Relaxed structures from a DFT study of atomic Ru adsorbed on Al-terminated RuAl(100) precovered with 5.6 CH3 per nm²

They can include metastable forms and reference structures, such as a clean host or a free molecule. Learned potentials proposed many of the starting structures, and made any amorphous part.

A slab (Al48C6H18Ru37), relaxed in rev-vdW-DF2 with the first 48 atoms held:
109
Lattice="10.7907 0 0 -4.1503 9.9606 0 0 0 25" pbc="T T F"
Al 0 0 6
Al 4.15 0.83 6
Al 8.3 1.66 6
Al 1.66 2.49 6
Al 5.81 3.32 6
Al -0.83 4.15 6
Al 3.32 4.98 6
Al 7.471 5.81 6
Al 0.83 6.64 6
Al 4.98 7.471 6
Al -1.66 8.3 6
Al 2.49 9.131 6
Ru 2.075 0.415 7.496
Ru 6.225 1.245 7.496
Ru -0.415 2.075 7.496
Ru 3.735 2.905 7.496
Ru 7.886 3.735 7.496
Ru 1.245 4.565 7.496
Ru 5.395 5.395 7.496
Ru -1.245 6.225 7.496
Ru 2.905 7.056 7.496
Ru 7.055 7.886 7.496
Ru 0.415 8.716 7.496
Ru 4.565 9.546 7.496
Al 0 0 8.993
Al 4.15 0.83 8.993
Al 8.3 1.66 8.993
Al 1.66 2.49 8.993
Al 5.81 3.32 8.993
Al -0.83 4.15 8.993
Al 3.32 4.98 8.993
Al 7.471 5.81 8.993
Al 0.83 6.64 8.993
Al 4.98 7.471 8.993
Al -1.66 8.3 8.993
Al 2.49 9.131 8.993
Ru 2.075 0.415 10.489
Ru 6.225 1.245 10.489
Ru -0.415 2.075 10.489
Ru 3.735 2.905 10.489
Ru 7.886 3.735 10.489
Ru 1.245 4.565 10.489
Ru 5.395 5.395 10.489
Ru -1.245 6.225 10.489
Ru 2.905 7.056 10.489
Ru 7.055 7.886 10.489
Ru 0.415 8.716 10.489
Ru 4.565 9.546 10.489
Al 0.008 0.008 11.972
Al 4.16 0.828 11.994
Al 8.287 1.675 11.995
Al 1.643 2.503 11.98
Al 5.811 3.316 11.97
Al -0.812 4.134 11.98
Al 3.318 4.973 11.992
Al 7.473 5.798 11.975
Al 0.853 6.659 12.008
Al 4.952 7.482 11.981
Al -1.65 8.302 11.969
Al 2.48 9.106 11.992
Ru 7.048 7.879 13.385
Ru 2.099 0.417 13.504
Ru 6.218 1.23 13.518
Ru 3.726 2.891 13.516
Ru 7.892 3.759 13.529
Ru 1.28 4.618 13.545
Ru 5.381 5.414 13.498
Ru -1.231 6.226 13.492
Ru 4.578 9.583 13.513
Ru -0.45 2.016 13.55
Ru 2.929 7.006 13.59
Ru 0.372 8.718 13.55
Al 5.804 3.323 14.733
Al 1.637 2.503 14.752
Al -0.796 4.138 14.75
Al 2.488 9.107 14.756
Al 7.462 5.864 14.924
Al 5.067 7.518 14.9
Al -1.756 8.272 14.876
Al -4.109 9.884 14.946
Al 4.154 0.827 15.096
Al 8.249 1.694 15.076
Al 3.359 4.94 15.107
Al 0.812 6.681 15.095
Ru 7.076 7.863 16.389
H -0.114 0.928 16.908
H 7.716 4.839 16.873
C 4.146 0.821 17.1
C 8.127 1.776 17.082
C 3.497 4.827 17.104
C 7.336 5.85 17.142
C 0.648 6.748 17.093
C -3.877 9.876 17.157
H 7.197 2.283 17.395
H 4.35 4.198 17.416
H -0.25 7.318 17.39
H 8.107 0.774 17.545
H 5.161 0.94 17.514
H 3.532 1.635 17.521
H 8.96 2.33 17.55
H 0.559 5.743 17.54
H -0.397 9.831 17.502
H 1.276 0.09 17.585
H 2.595 4.385 17.559
H 3.634 5.819 17.569
H 1.513 7.236 17.574
H 6.374 5.661 17.65
H 8.096 6.218 17.864
H 6.206 9.532 17.94

A slab (Al48C6H18Ru37), relaxed in rev-vdW-DF2 with the first 48 atoms held:
109
Lattice="10.7907 0 0 -4.1503 9.9606 0 0 0 25" pbc="T T F"
Al 0 0 6
Al 4.15 0.83 6
Al 8.3 1.66 6
Al 1.66 2.49 6
Al 5.81 3.32 6
Al -0.83 4.15 6
Al 3.32 4.98 6
Al 7.471 5.81 6
Al 0.83 6.64 6
Al 4.98 7.471 6
Al -1.66 8.3 6
Al 2.49 9.131 6
Ru 2.075 0.415 7.496
Ru 6.225 1.245 7.496
Ru -0.415 2.075 7.496
Ru 3.735 2.905 7.496
Ru 7.886 3.735 7.496
Ru 1.245 4.565 7.496
Ru 5.395 5.395 7.496
Ru -1.245 6.225 7.496
Ru 2.905 7.056 7.496
Ru 7.055 7.886 7.496
Ru 0.415 8.716 7.496
Ru 4.565 9.546 7.496
Al 0 0 8.993
Al 4.15 0.83 8.993
Al 8.3 1.66 8.993
Al 1.66 2.49 8.993
Al 5.81 3.32 8.993
Al -0.83 4.15 8.993
Al 3.32 4.98 8.993
Al 7.471 5.81 8.993
Al 0.83 6.64 8.993
Al 4.98 7.471 8.993
Al -1.66 8.3 8.993
Al 2.49 9.131 8.993
Ru 2.075 0.415 10.489
Ru 6.225 1.245 10.489
Ru -0.415 2.075 10.489
Ru 3.735 2.905 10.489
Ru 7.886 3.735 10.489
Ru 1.245 4.565 10.489
Ru 5.395 5.395 10.489
Ru -1.245 6.225 10.489
Ru 2.905 7.056 10.489
Ru 7.055 7.886 10.489
Ru 0.415 8.716 10.489
Ru 4.565 9.546 10.489
Al 0.008 0.013 11.97
Al 4.153 0.83 11.986
Al 8.288 1.679 11.972
Al 1.655 2.512 11.979
Al 5.824 3.32 11.97
Al -0.809 4.138 12.001
Al 3.303 4.971 11.999
Al 7.477 5.808 11.978
Al 0.844 6.659 12.013
Al 4.954 7.468 11.972
Al -1.65 8.282 11.978
Al 2.475 9.104 11.985
Ru 7.045 7.889 13.387
Ru 2.098 0.407 13.5
Ru 6.193 1.226 13.513
Ru -0.421 2.052 13.525
Ru 3.745 2.902 13.513
Ru 7.92 3.797 13.546
Ru 5.378 5.405 13.496
Ru -1.219 6.184 13.537
Ru 0.363 8.721 13.548
Ru 4.577 9.551 13.486
Ru 1.239 4.628 13.57
Ru 2.925 7.002 13.582
Al 8.269 1.675 14.749
Al 1.661 2.511 14.733
Al 5.829 3.33 14.745
Al 2.487 9.101 14.752
Al 7.45 5.891 14.943
Al 5.056 7.497 14.895
Al -1.764 8.249 14.883
Al -4.119 9.914 14.928
Al 4.13 0.832 15.093
Al -0.787 4.102 15.097
Al 3.335 4.934 15.11
Al 0.825 6.699 15.113
Ru 7.035 7.905 16.388
H -0.245 0.966 16.892
H 7.535 4.874 16.903
C 4.111 0.869 17.096
C -0.774 3.869 17.095
C 3.479 4.804 17.106
C 0.774 6.962 17.102
C -3.98 9.925 17.141
C 7.19 5.901 17.16
H 9.244 3.155 17.434
H 0.199 3.466 17.432
H 4.35 4.196 17.41
H -0.237 7.26 17.432
H 1.459 7.772 17.41
H 5.098 1.148 17.507
H 3.387 1.603 17.491
H -0.297 9.847 17.526
H 1.145 0.172 17.616
H 2.591 4.323 17.551
H 3.58 5.792 17.587
H 6.193 5.759 17.61
H -0.93 4.805 17.652
H 1.054 6.066 17.673
H 7.926 6.224 17.926
H 6.088 9.539 17.892
